Relaxed point defects in MgSe2Ca2F2 (R-3m)

Each is one defect in a periodic cell, named by the atoms that it adds and removes. Nearby atoms may have rearranged, and its site needn't be the most stable one. Unless it was free, the lattice is the bulk crystal's, which may come from another functional.

Ca in place of one F atom (Ca15F13Mg7Se14, charge -1, atomic moments summing to 0.6 μB), relaxed in r2SCAN:
49
Lattice="7.9135 6.8533 0 -1.9784 10.2799 0 0 4.5689 9.7919" pbc="T T T"
Mg 3.912 6.829 0.028
Se 0.005 2.273 1.427
Se 1.957 5.682 1.522
Se -0.068 9.144 1.548
Se 3.858 9.146 1.451
Se 5.958 12.454 1.452
Se 2.054 12.605 1.468
Se 4.008 16.002 1.553
Ca 5.922 17.267 3.042
Ca 3.948 11.399 3.348
Ca 0.057 4.396 3.369
Ca 1.804 7.948 3.376
Ca 2.062 14.921 3.381
Ca 5.923 14.384 3.483
Ca 5.388 8.258 3.566
Ca 0.513 11.679 3.565
F 5.925 10.479 4.041
F -0.004 6.639 4.132
F 3.691 6.785 4.064
F 2.157 10.131 4.054
F 3.888 13.592 4.09
F 0.1 13.914 4.071
F 4.34 8.906 5.383
F 1.605 12.247 5.374
F 0.032 4.539 5.732
F 1.866 7.887 5.714
F 4.127 11.482 5.715
F 1.957 14.935 5.721
F 5.878 14.468 5.76
Ca 3.899 6.877 6.428
Ca 2.263 10.188 6.387
Ca 5.989 10.229 6.4
Ca 3.777 13.627 6.444
Ca 0.041 13.653 6.409
Ca -0.011 6.775 6.496
Ca 5.933 16.889 6.46
Se 0.074 9.124 8.215
Se 1.993 5.665 8.289
Se 5.898 12.504 8.306
Se 3.921 15.956 8.257
Se 5.961 19.319 8.25
Se 4.022 9.112 8.408
Se 1.937 12.509 8.387
Mg 7.894 11.348 9.588
Mg 5.911 14.795 9.723
Mg 2.008 8.015 9.781
Mg 0.012 11.342 9.774
Mg 1.959 14.834 9.767
Mg 4.023 18.229 9.763

Ca in place of one F atom (Ca15F13Mg7Se14, charge -3), relaxed in r2SCAN:
49
Lattice="7.9135 6.8533 0 -1.9784 10.2799 0 0 4.5689 9.7919" pbc="T T T"
Mg 0.018 6.823 0.006
Mg 3.922 6.847 0.024
Se 5.96 12.457 1.449
Se 1.974 5.703 1.494
Se 3.847 9.161 1.473
Se 2.051 12.622 1.451
Se 0.027 2.198 1.56
Se -0.081 9.166 1.555
Se 4.033 16.025 1.571
Ca 5.93 17.13 3.325
Ca 0.066 4.394 3.394
Ca 1.789 8.031 3.398
Ca 3.945 11.413 3.381
Ca 2.101 14.997 3.401
Ca 5.453 8.262 3.563
Ca 0.454 11.723 3.567
Ca 5.95 14.297 3.559
F 0.167 6.598 4.04
F 3.65 6.833 4.04
F 2.16 10.196 4.014
F 5.916 10.506 4.01
F 3.778 13.573 4.011
F 0.134 13.982 4.041
F 4.337 8.954 5.322
F 1.592 12.312 5.35
F 5.909 13.045 5.361
F 0.11 4.557 5.745
F 1.916 7.901 5.74
F 1.928 14.957 5.74
F 3.959 11.429 5.761
Ca 5.955 10.393 6.343
Ca 3.839 13.659 6.348
Ca -0.05 6.851 6.388
Ca 3.993 6.907 6.381
Ca 2.087 10.197 6.35
Ca 0.033 13.668 6.387
Ca 5.946 17.128 6.554
Se 1.987 5.727 8.279
Se 0.035 9.108 8.306
Se 3.946 15.961 8.279
Se 5.937 19.432 8.313
Se 4.016 9.156 8.367
Se 1.941 12.556 8.372
Se 5.911 12.57 8.382
Mg 0.005 4.577 9.694
Mg 2.011 8.025 9.783
Mg 5.917 14.809 9.773
Mg 1.948 14.873 9.76
Mg 4.005 18.268 9.769

Ca in place of one F atom (Ca15F13Mg7Se14, charge +2, atomic moments summing to 0.3 μB), loosely relaxed in r2SCAN:
49
Lattice="7.9135 6.8533 0 -1.9784 10.2799 0 0 4.5689 9.7919" pbc="T T T"
Mg 2.033 3.459 0.004
Mg 0.02 6.764 0.029
Mg 7.88 6.88 0.018
Se 3.738 9.22 1.364
Se 5.954 12.329 1.38
Se 2.138 12.709 1.359
Se 2 5.695 1.525
Se 0.032 2.176 1.69
Se -0.075 9.225 1.714
Se 4.05 16.085 1.723
Ca 5.999 14.327 3.144
Ca 5.428 8.303 3.186
Ca 0.024 4.479 3.349
Ca 1.876 7.941 3.366
Ca 3.904 11.473 3.408
Ca 0.636 11.779 3.397
Ca 2.033 14.894 3.409
Ca 5.982 17.208 3.625
F -0.028 6.684 4.139
F 2.115 10.136 4.13
F 5.848 10.331 4.139
F 0.008 13.87 4.11
F 3.871 6.99 4.182
F 4.159 13.663 4.202
F 6.146 15.52 5.113
F -0.555 11.239 5.234
F 4.5 18.032 5.166
F 0.01 4.525 5.706
F 1.901 7.945 5.713
F 4.03 11.339 5.745
F 1.921 14.972 5.707
Ca 2.047 10.257 6.445
Ca 3.671 13.549 6.435
Ca 0.024 13.709 6.418
Ca 0.03 6.82 6.47
Ca 3.852 6.833 6.509
Ca 6 10.345 6.476
Ca 5.953 17.121 6.793
Se 4.045 9.15 8.243
Se 3.897 15.916 8.166
Se 1.924 5.699 8.343
Se 0.051 9.06 8.293
Se 1.832 12.511 8.333
Se 5.883 12.587 8.26
Se 5.955 19.46 8.363
Mg 5.867 14.769 9.692
Mg 1.895 14.897 9.731
Mg 4.02 18.22 9.675
Mg 3.868 11.434 9.758

Ca in place of one F atom (Ca15F13Mg7Se14, charge -2, atomic moments summing to 0.3 μB), relaxed in r2SCAN:
49
Lattice="7.9135 6.8533 0 -1.9784 10.2799 0 0 4.5689 9.7919" pbc="T T T"
Mg 3.918 6.824 0.024
Se 0.018 2.266 1.442
Se 3.845 9.143 1.443
Se 1.959 5.693 1.527
Se -0.079 9.16 1.519
Se 5.963 12.469 1.47
Se 2.065 12.613 1.46
Se 4.012 16.01 1.547
Ca 5.916 17.28 3.13
Ca 3.973 11.411 3.35
Ca 0.06 4.384 3.372
Ca 1.741 7.983 3.397
Ca 2.091 14.937 3.399
Ca 5.939 14.427 3.517
Ca 5.347 8.226 3.575
Ca 0.533 11.672 3.581
F 2.2 10.153 4.016
F 5.931 10.455 4.032
F -0.005 6.601 4.136
F 3.621 6.79 4.057
F 3.907 13.59 4.076
F 0.107 13.922 4.066
F 4.268 8.946 5.347
F 1.717 12.323 5.316
F 0.027 4.516 5.737
F 1.869 7.881 5.73
F 4.156 11.491 5.715
F 1.938 14.942 5.732
F 5.877 14.414 5.79
Ca 2.194 10.197 6.348
Ca 3.94 6.887 6.408
Ca 5.974 10.195 6.39
Ca 0.043 13.612 6.389
Ca 3.768 13.63 6.425
Ca 5.95 16.883 6.43
Ca -0.001 6.777 6.495
Se 1.999 5.659 8.277
Se 0.056 9.095 8.262
Se 5.904 12.489 8.313
Se 3.932 15.942 8.272
Se 5.955 19.32 8.258
Se 4.003 9.114 8.393
Se 1.933 12.498 8.373
Mg 7.902 11.351 9.611
Mg 5.916 14.789 9.735
Mg 2.003 8.011 9.786
Mg 0.009 11.343 9.778
Mg 1.954 14.836 9.758
Mg 4.019 18.232 9.759

Ca in place of one F atom (Ca15F13Mg7Se14, charge -4, atomic moments summing to 0.4 μB), loosely relaxed in r2SCAN:
49
Lattice="7.9135 6.8533 0 -1.9784 10.2799 0 0 4.5689 9.7919" pbc="T T T"
Mg 3.921 6.841 0.03
Se 5.954 12.442 1.442
Se 1.972 5.7 1.494
Se 3.838 9.167 1.478
Se 2.043 12.625 1.458
Se 0.027 2.193 1.551
Se -0.081 9.175 1.558
Se 4.023 16.035 1.586
Ca 0.043 4.357 3.409
Ca 1.781 8.037 3.41
Ca 3.914 11.419 3.412
Ca 2.108 14.994 3.434
Ca 5.913 17.118 3.413
Ca 5.481 8.248 3.543
Ca 5.979 14.28 3.544
Ca 0.427 11.742 3.588
F 2.097 3.721 4.036
F 0.186 6.568 4.037
F 3.614 6.824 4.043
F 2.137 10.195 4.024
F 5.886 10.523 4
F 3.825 13.593 3.977
F 1.756 12.445 5.215
F 4.364 8.936 5.302
F 5.916 12.985 5.334
F 1.902 7.928 5.747
F 0.113 4.541 5.759
F 3.958 11.408 5.782
F 1.92 14.978 5.756
Ca 5.956 10.377 6.327
Ca 3.846 13.669 6.317
Ca -0.056 6.845 6.378
Ca 4 6.918 6.367
Ca 1.989 10.267 6.356
Ca 0.038 13.585 6.369
Ca 6.006 17.148 6.56
Se 1.99 5.714 8.27
Se 0.043 9.082 8.337
Se 3.948 15.963 8.284
Se 5.92 19.444 8.343
Se 4.004 9.161 8.362
Se 1.952 12.562 8.374
Se 5.902 12.562 8.378
Mg 0.007 4.586 9.715
Mg 2.002 8.008 9.779
Mg 0.014 11.389 9.785
Mg 5.924 14.8 9.771
Mg 1.944 14.878 9.759
Mg 3.991 18.27 9.768

Ca in place of one Se atom (Ca15F14Mg7Se13, charge +2), relaxed in r2SCAN:
49
Lattice="7.9135 6.8533 0 -1.9784 10.2799 0 0 4.5689 9.7919" pbc="T T T"
Mg 1.903 3.407 0.032
Mg 3.962 6.84 0.02
Mg -1.933 10.239 0.024
Mg 1.99 10.35 0.038
Ca 5.976 12.614 0.463
Se -0.026 2.288 1.545
Se 1.956 5.701 1.539
Se -0.003 9.123 1.545
Se 3.944 9.111 1.539
Se 3.966 15.935 1.526
Se 1.97 12.585 1.558
Ca -0.05 4.583 3.425
Ca 1.975 7.995 3.405
Ca 5.922 7.95 3.378
Ca -0.014 11.437 3.366
Ca 4.013 11.442 3.386
Ca 5.956 14.791 3.417
Ca 1.971 14.86 3.399
F 5.936 10.183 4.145
F 1.961 10.305 4.098
F 0.004 13.721 4.141
F 3.95 13.75 4.142
F 5.939 17.114 4.119
F 0.042 6.854 4.19
F 3.938 6.863 4.156
F -0.007 4.525 5.73
F 5.937 7.929 5.728
F 1.947 8.035 5.723
F -0.033 11.445 5.701
F 3.967 11.429 5.671
F 2.012 14.892 5.721
F 5.977 14.87 5.742
Ca 5.927 10.191 6.42
Ca 1.924 10.346 6.387
Ca 4.042 13.742 6.414
Ca 5.946 17.136 6.44
Ca 3.941 6.842 6.479
Ca 0.035 6.852 6.498
Ca -0.004 13.741 6.464
Se 3.767 9.229 8.169
Se 5.959 12.374 8.186
Se 2.148 12.703 8.158
Se 1.988 5.719 8.313
Se -0.057 9.182 8.396
Se 4.028 16.049 8.431
Se 5.958 19.355 8.382
Mg 0.579 11.75 9.72
Mg 5.905 14.24 9.744
Mg 3.393 18.55 9.712

Ca in place of one Se atom (Ca15F14Mg7Se13, charge +4), relaxed in r2SCAN:
49
Lattice="7.9135 6.8533 0 -1.9784 10.2799 0 0 4.5689 9.7919" pbc="T T T"
Mg 1.917 3.408 0.001
Mg -1.923 10.252 0.007
Mg 1.995 10.356 0.01
Ca 5.97 12.569 0.419
Se -0.062 2.372 1.541
Se 1.874 5.707 1.529
Se 3.98 9.191 1.527
Se 4.002 15.914 1.526
Se -0.04 9.083 1.556
Se 2.056 12.579 1.562
Ca 5.895 7.996 3.344
Ca 1.955 7.97 3.365
Ca -0.016 11.453 3.351
Ca 2.003 14.88 3.359
Ca 0.147 4.467 3.533
Ca 3.804 11.323 3.491
Ca 5.961 15.026 3.507
F 4.23 13.575 4.029
F -0.215 6.698 4.08
F 3.923 6.876 4.116
F 1.887 10.256 4.118
F 5.927 10.446 4.051
F 5.924 17.211 4.124
F 0.098 13.711 4.166
F 1.85 7.965 5.664
F 5.918 8 5.676
F 3.884 11.378 5.71
F -0.049 11.462 5.71
F 2.146 14.875 5.659
F 0.06 4.448 5.775
F 5.981 14.944 5.769
Ca 3.935 6.836 6.446
Ca 5.902 10.2 6.378
Ca 1.85 10.309 6.421
Ca 4.083 13.71 6.365
Ca 0.008 6.808 6.47
Ca 0.065 13.72 6.51
Ca 5.927 17.193 6.454
Se 3.734 9.221 8.152
Se 5.971 12.311 8.161
Se 2.204 12.719 8.167
Se 1.995 5.72 8.326
Se -0.098 9.171 8.428
Se 4.048 16.061 8.449
Se 5.962 19.328 8.45
Mg 0.566 11.78 9.641
Mg 5.909 14.211 9.62
Mg 3.395 18.571 9.63
Mg 3.958 11.405 9.77

Ca in place of one Se atom (Ca15F14Mg7Se13, charge -2, atomic moments summing to 0.8 μB), relaxed in r2SCAN:
49
Lattice="7.9135 6.8533 0 -1.9784 10.2799 0 0 4.5689 9.7919" pbc="T T T"
Mg 1.979 3.439 0.006
Mg 6.307 9.684 0.025
Mg 3.867 6.982 0.058
Mg -1.833 10.179 0.071
Mg 0.098 6.918 0.303
Ca 5.307 12.296 0.461
Se 2.19 12.636 1.438
Se 4.057 9.246 1.517
Se 2.111 5.694 1.573
Se 0.137 9.272 1.569
Se 0.211 2.288 1.653
Se 4.059 16.05 1.655
Ca -0.32 4.781 3.268
Ca 2.078 8.059 3.346
Ca 6.001 14.555 3.342
Ca 6.004 7.977 3.392
Ca 0.087 11.414 3.418
Ca 1.965 14.884 3.411
Ca 4.071 11.531 3.575
F 3.998 6.937 4.109
F 0.22 6.97 4.078
F 5.907 10.086 4.088
F 1.959 10.281 4.164
F 0.318 13.51 4.181
F 3.721 13.781 4.232
F 5.98 17.3 4.158
F 0.21 4.417 5.571
F 5.985 15.023 5.635
F 2.008 8.029 5.678
F 5.891 7.982 5.712
F 1.773 15.031 5.692
F 3.746 11.303 5.807
F -0.039 11.398 5.769
Ca -0.154 6.722 6.32
Ca 5.984 10.399 6.312
Ca 4.21 13.538 6.405
Ca 3.912 6.89 6.45
Ca 1.812 10.252 6.484
Ca 0.051 13.7 6.471
Ca 5.88 17.15 6.453
Se 3.875 15.861 8.079
Se 3.761 9.254 8.177
Se 1.912 5.739 8.288
Se -0.118 9.051 8.325
Se 1.948 12.565 8.317
Se 5.854 19.375 8.318
Se 5.986 12.311 8.362
Mg 2.005 14.917 9.734
Mg 3.553 18.942 9.688

Ca in place of one Se atom (Ca15F14Mg7Se13, charge +3, atomic moments summing to 0.2 μB), relaxed in r2SCAN:
49
Lattice="7.9135 6.8533 0 -1.9784 10.2799 0 0 4.5689 9.7919" pbc="T T T"
Mg 1.91 3.41 0.026
Mg 3.961 6.84 0.008
Mg -1.931 10.243 0.019
Mg 1.991 10.348 0.033
Ca 5.982 12.598 0.466
Se -0.052 2.331 1.545
Se 1.909 5.712 1.538
Se 3.97 9.155 1.536
Se 3.983 15.915 1.524
Se -0.028 9.089 1.552
Se 2.011 12.58 1.561
Ca 1.964 7.988 3.398
Ca 5.912 7.965 3.373
Ca -0.019 11.443 3.358
Ca 3.939 11.403 3.435
Ca 1.982 14.866 3.393
Ca 0.02 4.543 3.48
Ca 5.956 14.873 3.46
F 3.931 6.868 4.143
F 1.947 10.299 4.102
F 5.933 10.255 4.124
F 4.02 13.71 4.113
F 5.934 17.132 4.121
F -0.03 6.809 4.171
F 0.024 13.725 4.15
F 5.935 7.942 5.719
F 1.914 8.019 5.712
F 3.946 11.417 5.687
F -0.041 11.452 5.703
F 2.051 14.891 5.71
F 0.017 4.496 5.755
F 5.981 14.896 5.759
Ca 5.922 10.179 6.415
Ca 1.898 10.339 6.397
Ca 4.057 13.74 6.402
Ca 0.032 6.84 6.505
Ca 3.935 6.844 6.471
Ca 0.024 13.736 6.485
Ca 5.944 17.155 6.451
Se 3.747 9.233 8.163
Se 5.965 12.337 8.172
Se 2.18 12.715 8.16
Se 1.994 5.719 8.33
Se -0.076 9.182 8.427
Se 5.968 19.333 8.424
Se 4.048 16.059 8.462
Mg 0.575 11.764 9.662
Mg 5.906 14.223 9.668
Mg 3.388 18.557 9.664

Ca in place of one Se atom (Ca15F14Mg7Se13, charge +1, atomic moments summing to 0.4 μB), relaxed in r2SCAN:
49
Lattice="7.9135 6.8533 0 -1.9784 10.2799 0 0 4.5689 9.7919" pbc="T T T"
Mg 3.879 6.745 0.033
Mg 7.901 6.857 0.027
Mg 2.016 10.435 0.052
Mg 3.746 13.839 0.058
Ca 6.553 12.223 0.48
Se -0.123 2.424 1.503
Se 1.784 5.725 1.51
Se 3.909 16.025 1.543
Se 3.802 9.054 1.6
Se -0.044 9.317 1.619
Se 1.92 12.638 1.564
Ca 4.012 11.493 3.312
Ca 5.897 14.762 3.312
Ca 1.91 8.009 3.427
Ca 5.908 7.975 3.381
Ca -0.031 11.515 3.398
Ca 1.924 14.905 3.37
Ca -0.06 4.571 3.511
F 3.924 6.851 4.146
F 1.933 10.307 4.126
F 3.873 13.781 4.112
F 5.933 17.199 4.124
F 0.028 6.846 4.184
F 5.928 10.182 4.164
F -0.024 13.769 4.161
F 3.987 11.438 5.634
F 5.931 7.918 5.727
F 2.027 7.98 5.705
F 0.005 11.496 5.708
F 5.932 14.85 5.65
F 1.975 14.884 5.713
F -0.006 4.488 5.772
Ca 2.017 10.321 6.407
Ca 4.035 13.743 6.381
Ca 5.986 17.115 6.437
Ca 0.027 6.822 6.479
Ca 3.959 6.824 6.492
Ca 5.93 10.153 6.456
Ca 0.015 13.717 6.5
Se 0.097 9.104 8.116
Se 5.946 12.354 8.178
Se 2.177 12.686 8.187
Se 1.987 5.689 8.322
Se 3.912 9.135 8.271
Se 4.069 16.016 8.4
Se 5.988 19.314 8.415
Mg 5.592 14.19 9.742
Mg 1.911 7.991 9.764
Mg 0.42 12.066 9.755

Ca in place of one Se atom (Ca15F14Mg7Se13, charge -1, atomic moments summing to 0.4 μB), relaxed in r2SCAN:
49
Lattice="7.9135 6.8533 0 -1.9784 10.2799 0 0 4.5689 9.7919" pbc="T T T"
Mg 1.98 3.44 0.007
Mg 3.876 6.974 0.047
Mg 6.295 9.674 0.001
Mg -1.844 10.182 0.057
Mg 0.14 6.941 0.242
Ca 5.347 12.288 0.492
Se 4.058 9.252 1.518
Se 2.181 12.63 1.456
Se 0.199 2.273 1.633
Se 2.098 5.697 1.567
Se 0.12 9.255 1.571
Se 4.029 16.084 1.625
Ca -0.246 4.751 3.265
Ca 6.007 14.628 3.324
Ca 2.066 8.047 3.352
Ca 6 7.99 3.398
Ca 0.081 11.423 3.415
Ca 1.971 14.877 3.41
Ca 4.04 11.507 3.554
F 0.184 6.947 4.091
F 3.991 6.924 4.124
F 5.913 10.121 4.111
F 5.977 17.238 4.149
F 1.971 10.287 4.16
F 0.246 13.56 4.169
F 3.762 13.767 4.206
F 0.139 4.453 5.603
F 5.974 14.953 5.648
F 1.979 8.018 5.691
F 5.908 7.985 5.718
F 1.84 14.972 5.708
F 3.79 11.34 5.787
F -0.038 11.405 5.756
Ca -0.097 6.768 6.36
Ca 5.981 10.325 6.353
Ca 4.111 13.597 6.428
Ca 5.896 17.125 6.449
Ca 3.915 6.873 6.453
Ca 1.832 10.268 6.479
Ca 0.029 13.708 6.467
Se 3.882 15.898 8.112
Se 3.773 9.246 8.176
Se 1.923 5.734 8.29
Se -0.106 9.067 8.335
Se 5.966 12.336 8.3
Se 1.957 12.581 8.303
Se 5.868 19.356 8.331
Mg 2.008 14.915 9.747
Mg 3.559 18.915 9.699

Ca in place of one Se atom (Ca15F14Mg7Se13, charge -3, atomic moments summing to 1.1 μB), relaxed in r2SCAN:
49
Lattice="7.9135 6.8533 0 -1.9784 10.2799 0 0 4.5689 9.7919" pbc="T T T"
Mg -1.934 10.214 0.027
Mg 3.985 6.839 0.063
Ca 6.022 12.662 0.141
Mg 0.608 7.214 0.187
Mg 3.447 13.945 0.184
Mg 5.914 9.784 0.277
Se 0.092 2.195 1.608
Se 2.056 5.627 1.59
Se 3.823 9.061 1.604
Se 0.035 9.261 1.586
Se 1.847 12.534 1.589
Se 3.949 16.047 1.623
Ca -0.291 4.699 3.308
Ca 4.231 11.588 3.28
Ca 5.954 14.558 3.33
Ca 5.932 7.943 3.404
Ca 2.008 8.007 3.436
Ca 1.933 14.856 3.428
Ca -0.002 11.427 3.459
F 0.174 6.972 4.119
F 5.925 10.071 4.08
F 3.765 13.793 4.117
F 3.955 6.841 4.16
F 1.786 10.167 4.189
F 0.178 13.598 4.193
F 5.934 17.319 4.177
F 0.221 4.497 5.611
F 3.758 11.292 5.618
F 5.929 15.065 5.616
F 2.079 7.977 5.731
F 5.857 7.964 5.71
F 1.908 14.935 5.726
F 0.008 11.437 5.782
Ca -0.178 6.721 6.346
Ca 5.923 10.474 6.31
Ca 4.22 13.602 6.322
Ca 5.896 17.193 6.449
Ca 3.967 6.841 6.511
Ca 1.905 10.234 6.463
Ca 0.056 13.707 6.483
Se -0.03 9.02 8.19
Se 2.159 12.639 8.207
Se 3.974 15.951 8.231
Se 5.878 19.513 8.179
Se 1.958 5.714 8.296
Se 3.873 9.213 8.252
Se 5.949 12.459 8.382
Mg 1.856 7.975 9.777
Mg 2.033 14.957 9.784

Mg in place of one F atom (Ca14F13Mg8Se14, charge +1), relaxed in r2SCAN:
49
Lattice="7.9135 6.8533 0 -1.9784 10.2799 0 0 4.5689 9.7919" pbc="T T T"
Se 0.004 2.259 1.524
Se 1.969 5.713 1.522
Se -0.026 9.141 1.512
Se 3.863 9.164 1.476
Se 5.964 12.462 1.47
Se 2.041 12.636 1.469
Se 3.986 15.999 1.518
Mg 5.943 17.134 2.645
Ca 3.95 11.424 3.32
Ca 2.009 14.924 3.347
Ca 0.041 4.504 3.359
Ca 1.898 7.994 3.355
Ca 5.597 8.2 3.44
Ca 5.928 14.45 3.436
Ca 0.349 11.62 3.453
F 0.027 6.751 4.139
F 3.856 6.885 4.135
F 2.065 10.272 4.14
F 5.898 10.361 4.134
F 3.903 13.638 4.128
F 0.077 13.784 4.141
F 0.009 4.536 5.695
F 1.946 8.005 5.686
F 5.83 8.058 5.699
F 3.952 11.425 5.688
F 0.108 11.476 5.706
F 5.931 14.722 5.696
F 1.997 14.879 5.679
Ca 5.941 17.116 6.318
Ca 0.015 6.842 6.479
Ca 3.942 6.863 6.482
Ca 2.004 10.27 6.502
Ca 5.927 10.3 6.476
Ca 0.024 13.725 6.479
Ca 3.925 13.694 6.477
Se 3.974 16.001 8.223
Se 5.944 19.371 8.232
Se 1.99 5.725 8.281
Se -0.008 9.124 8.258
Se 3.975 9.155 8.303
Se 1.963 12.579 8.3
Se 5.915 12.562 8.285
Mg -0.003 4.533 9.506
Mg 0.003 11.371 9.746
Mg 5.9 14.837 9.725
Mg 1.997 14.901 9.739
Mg 4.002 18.24 9.728
Mg 1.997 8.038 9.764
Mg 3.912 11.435 9.776

Mg in place of one F atom (Ca14F13Mg8Se14, charge -1, atomic moments summing to 0.6 μB), relaxed in r2SCAN:
49
Lattice="7.9135 6.8533 0 -1.9784 10.2799 0 0 4.5689 9.7919" pbc="T T T"
Mg 3.929 6.85 -0.001
Se 0 2.231 1.455
Se 1.964 5.718 1.523
Se -0.064 9.171 1.455
Se 3.865 9.152 1.476
Se 5.976 12.477 1.458
Se 2.035 12.644 1.456
Se 4.028 16.003 1.478
Mg 5.946 17.139 2.896
Ca 3.958 11.421 3.284
Ca 0.055 4.402 3.361
Ca 1.791 8.035 3.368
Ca 2.093 14.986 3.368
Ca 5.573 8.198 3.498
Ca 0.368 11.634 3.5
Ca 5.927 14.434 3.499
F 0.057 6.652 4.106
F 3.754 6.899 4.103
F 2.144 10.269 4.107
F 5.875 10.429 4.104
F 3.85 13.568 4.105
F 0.13 13.851 4.106
F 0.012 4.574 5.712
F 2 7.976 5.704
F 5.566 8.241 5.722
F 3.957 11.421 5.695
F 0.377 11.628 5.723
F 5.922 14.394 5.726
F 1.945 14.849 5.705
Ca 5.945 17.095 6.199
Ca 0.04 6.866 6.45
Ca 3.961 6.831 6.454
Ca 2.017 10.239 6.471
Ca 5.942 10.342 6.464
Ca -0.008 13.733 6.458
Ca 3.889 13.701 6.461
Se -0.015 9.144 8.229
Se 3.989 16.006 8.218
Se 5.941 19.36 8.199
Se 1.993 5.727 8.271
Se 3.959 9.152 8.321
Se 1.971 12.577 8.319
Se 5.914 12.559 8.303
Mg -0.007 4.532 9.585
Mg 0.005 11.394 9.743
Mg 5.923 14.829 9.728
Mg 1.99 14.89 9.745
Mg 4.005 18.262 9.723
Mg 1.969 8.044 9.768

Mg in place of one F atom (Ca14F13Mg8Se14, charge -3), relaxed in r2SCAN:
49
Lattice="7.9135 6.8533 0 -1.9784 10.2799 0 0 4.5689 9.7919" pbc="T T T"
Mg -0.004 0.085 0.032
Mg 5.953 10.162 0.034
Mg 3.92 13.81 0.023
Mg 0.074 6.915 0.056
Se 3.875 9.153 1.448
Se 5.934 12.482 1.367
Se 2.036 12.59 1.439
Se 1.997 5.715 1.455
Se 0.02 2.227 1.57
Se -0.072 9.186 1.582
Se 4.004 16.042 1.57
Ca 0.023 4.53 3.309
Ca 1.924 8.012 3.332
Ca 5.921 14.446 3.349
Ca 2.011 14.909 3.333
Ca 5.654 8.161 3.389
Ca 3.954 11.405 3.387
Ca 0.291 11.626 3.399
F 5.97 10.462 3.944
F 1.994 3.654 3.979
F 0.176 6.721 3.961
F 3.754 6.77 4.003
F 2.131 10.172 3.975
F 3.777 13.623 3.952
Mg 5.985 17.027 4.683
F 4.524 8.856 5.222
F 1.481 12.269 5.211
F 5.915 13.059 5.167
F 0.089 4.549 5.659
F 1.931 7.937 5.667
F 3.94 11.413 5.71
F 1.947 14.931 5.67
Ca -0.086 6.891 6.296
Ca 4.002 6.906 6.336
Ca 1.985 10.253 6.304
Ca 5.948 10.366 6.287
Ca 0.027 13.654 6.322
Ca 3.923 13.702 6.281
Ca 5.943 17.137 7.232
Se 1.962 5.721 8.216
Se 3.994 9.162 8.292
Se 1.947 12.544 8.297
Se 5.913 12.588 8.298
Se 3.823 15.912 8.346
Se 0.134 9.043 8.367
Se 5.927 19.578 8.374
Mg 2.041 7.959 9.779
Mg 3.962 11.411 9.763
Mg 1.861 14.816 9.758

Mg in place of one F atom (Ca14F13Mg8Se14, charge +2, atomic moments summing to 0.3 μB), loosely relaxed in r2SCAN:
49
Lattice="7.9135 6.8533 0 -1.9784 10.2799 0 0 4.5689 9.7919" pbc="T T T"
Mg 2.033 3.485 0.009
Mg 0.009 6.768 0.009
Mg 3.88 6.873 0.006
Se 3.843 9.173 1.49
Se 5.955 12.447 1.506
Se 2.061 12.64 1.5
Se 0.008 2.245 1.61
Se 1.978 5.718 1.564
Se -0.024 9.135 1.6
Se 3.987 16.012 1.594
Mg 5.942 17.129 2.472
Ca 0.049 4.518 3.407
Ca 1.913 7.977 3.407
Ca 5.577 8.215 3.431
Ca 3.95 11.422 3.366
Ca 0.373 11.625 3.444
Ca 5.926 14.419 3.435
Ca 1.991 14.923 3.399
F 0.011 6.748 4.181
F 3.871 6.903 4.176
F 2.058 10.285 4.175
F 5.885 10.347 4.167
F 3.919 13.638 4.166
F 0.086 13.761 4.178
F 0.009 4.521 5.735
F 1.945 8.011 5.725
F 5.946 7.995 5.67
F -0.007 11.407 5.683
F 3.945 11.425 5.731
F 5.939 14.845 5.675
F 1.996 14.885 5.716
Ca 0.017 6.861 6.509
Ca 3.962 6.866 6.511
Ca 1.999 10.267 6.531
Ca 5.928 10.283 6.495
Ca 0.015 13.719 6.507
Ca 3.909 13.698 6.502
Ca 5.954 17.105 6.46
Se 1.987 5.736 8.31
Se 0.002 9.109 8.313
Se 3.996 9.16 8.324
Se 1.939 12.565 8.329
Se 5.901 12.572 8.298
Se 3.975 15.997 8.272
Se 5.95 19.373 8.291
Mg -0.009 4.554 9.413
Mg 5.886 14.834 9.766
Mg 1.991 14.909 9.756
Mg 4.005 18.231 9.766

Mg in place of one F atom (Ca14F13Mg8Se14, charge -2, atomic moments summing to 0.3 μB), relaxed in r2SCAN:
49
Lattice="7.9135 6.8533 0 -1.9784 10.2799 0 0 4.5689 9.7919" pbc="T T T"
Mg 0.129 6.919 0.004
Mg 4.004 13.716 0.017
Mg -1.91 10.362 0.065
Se 3.856 9.229 1.38
Se 5.999 12.447 1.356
Se 0.041 2.292 1.519
Se 2.056 5.73 1.452
Se 0.025 9.145 1.524
Se 1.995 12.566 1.495
Se 4.12 16.087 1.742
Ca 0.15 4.52 3.324
Ca 5.638 8.406 3.26
Ca 6.137 14.342 3.298
Ca 2.026 14.874 3.329
Ca 2.02 8.092 3.357
Ca -0.047 11.398 3.445
Ca 3.926 11.417 3.377
F 6.03 10.544 3.949
F 0.299 6.726 3.991
F 3.73 6.759 4.01
F 3.808 13.6 3.972
F 1.953 10.344 4.077
F 0.092 13.691 4.09
Mg 5.053 16.62 4.578
F 4.261 9.079 5.038
F 6.013 12.989 5.176
F 0.169 4.517 5.663
F 1.916 7.982 5.689
F 3.854 11.552 5.701
F 1.976 14.852 5.661
F 0.201 11.509 5.776
Ca -0.014 6.819 6.342
Ca 4.069 6.98 6.279
Ca 5.912 10.451 6.263
Ca 4.084 13.793 6.302
Ca 2.138 10.205 6.398
Ca 0.094 13.744 6.454
Ca 6.257 17.35 6.877
Se 2.052 5.777 8.221
Se 2.057 12.585 8.247
Se 4.022 16.048 8.224
Se 0.178 9.075 8.305
Se 4.115 9.183 8.321
Se 5.986 12.58 8.334
Se 5.954 19.601 8.369
Mg 5.981 14.824 9.704
Mg 1.969 14.905 9.694
Mg 2.091 7.997 9.787
Mg 4.014 11.446 9.775
